Relaxed surfaces of Zr5N4 (I4/m)

Miller indices refer to the conventional cell with roughly a = 7.3 Å, c = 4.6 Å. A slab's termination, or an adsorbate's site, needn't be the most stable one. Unless it was free, the lattice is the bulk crystal's, which may come from another functional.

A (001) slab (16 N and 20 Zr atoms), relaxed in RPBE:
36
Lattice="7.2984 0 0 0 7.2984 0 0 0 21.9718" pbc="T T F"
N 5.096 0.743 7.439
N 0.743 2.203 7.439
N 6.555 5.096 7.439
N 2.203 6.555 7.439
Zr 0 0 7.572
Zr 2.832 1.351 7.61
Zr 5.947 2.832 7.61
Zr 1.351 4.466 7.61
Zr 4.466 5.947 7.61
Zr 5.057 0.769 9.848
N 2.921 1.45 9.806
Zr 0.769 2.242 9.848
N 5.848 2.921 9.806
Zr 3.649 3.649 9.804
N 1.45 4.377 9.806
Zr 6.529 5.057 9.848
N 4.377 5.848 9.806
Zr 2.242 6.529 9.848
Zr 2.88 1.408 12.124
Zr 5.891 2.88 12.124
Zr 1.408 4.418 12.124
Zr 4.418 5.891 12.124
Zr 0 0 12.168
N 5.1 0.728 12.165
N 0.728 2.199 12.165
N 6.57 5.1 12.165
N 2.199 6.57 12.165
Zr 5 0.817 14.362
Zr 0.817 2.298 14.362
Zr 3.649 3.649 14.4
Zr 6.481 5 14.362
Zr 2.298 6.481 14.362
N 2.906 1.446 14.533
N 5.852 2.906 14.533
N 1.446 4.393 14.533
N 4.393 5.852 14.533

A (001) slab with CO added as an adsorbate (1 C, 16 N, 1 O and 20 Zr atoms), relaxed in RPBE with the first 18 atoms held:
38
Lattice="7.2984 0 0 0 7.2984 0 0 0 21.9718" pbc="T T F"
N 5.096 0.743 6.189
N 0.743 2.203 6.189
N 6.555 5.096 6.189
N 2.203 6.555 6.189
Zr 0 0 6.322
Zr 2.832 1.351 6.36
Zr 5.947 2.832 6.36
Zr 1.351 4.466 6.36
Zr 4.466 5.947 6.36
Zr 5.057 0.769 8.598
N 2.921 1.45 8.556
Zr 0.769 2.242 8.598
N 5.848 2.921 8.556
Zr 3.649 3.649 8.554
N 1.45 4.377 8.556
Zr 6.529 5.057 8.598
N 4.377 5.848 8.556
Zr 2.242 6.529 8.598
N 5.113 0.737 10.915
Zr 2.884 1.401 10.869
N 0.732 2.214 10.949
Zr 5.885 2.894 10.864
Zr 1.407 4.416 10.858
N 6.573 5.111 10.911
Zr 4.408 5.898 10.863
N 2.197 6.558 10.945
Zr 0.025 0.015 11.006
Zr 5.04 0.757 13.091
Zr 3.652 3.641 13.136
Zr 6.477 5.058 13.093
N 2.965 1.536 13.199
Zr 0.777 2.214 13.173
N 1.447 4.364 13.245
N 4.322 5.812 13.236
Zr 2.202 6.542 13.166
N 5.817 2.903 13.288
C 7.204 7.241 13.417
O 0.81 0.401 14.444

A (001) slab with CO added as an adsorbate (1 C, 16 N, 1 O and 20 Zr atoms), relaxed in RPBE with the first 18 atoms held:
38
Lattice="7.2984 0 0 0 7.2984 0 0 0 21.9718" pbc="T T F"
N 5.096 0.743 6.189
N 0.743 2.203 6.189
N 6.555 5.096 6.189
N 2.203 6.555 6.189
Zr 0 0 6.322
Zr 2.832 1.351 6.36
Zr 5.947 2.832 6.36
Zr 1.351 4.466 6.36
Zr 4.466 5.947 6.36
Zr 5.057 0.769 8.598
N 2.921 1.45 8.556
Zr 0.769 2.242 8.598
N 5.848 2.921 8.556
Zr 3.649 3.649 8.554
N 1.45 4.377 8.556
Zr 6.529 5.057 8.598
N 4.377 5.848 8.556
Zr 2.242 6.529 8.598
N 5.098 0.725 10.942
Zr 2.886 1.421 10.856
N 0.725 2.201 10.942
Zr 5.878 2.886 10.856
Zr 1.421 4.412 10.856
N 6.574 5.098 10.942
Zr 4.412 5.878 10.856
N 2.201 6.574 10.942
Zr 0 0 11.024
C 0 0 13.121
Zr 5.029 0.794 13.114
Zr 0.794 2.269 13.114
Zr 6.505 5.029 13.114
Zr 2.269 6.505 13.114
Zr 3.649 3.649 13.173
N 2.906 1.47 13.278
N 5.829 2.906 13.278
N 1.47 4.392 13.278
N 4.392 5.829 13.278
O 0 0 14.492
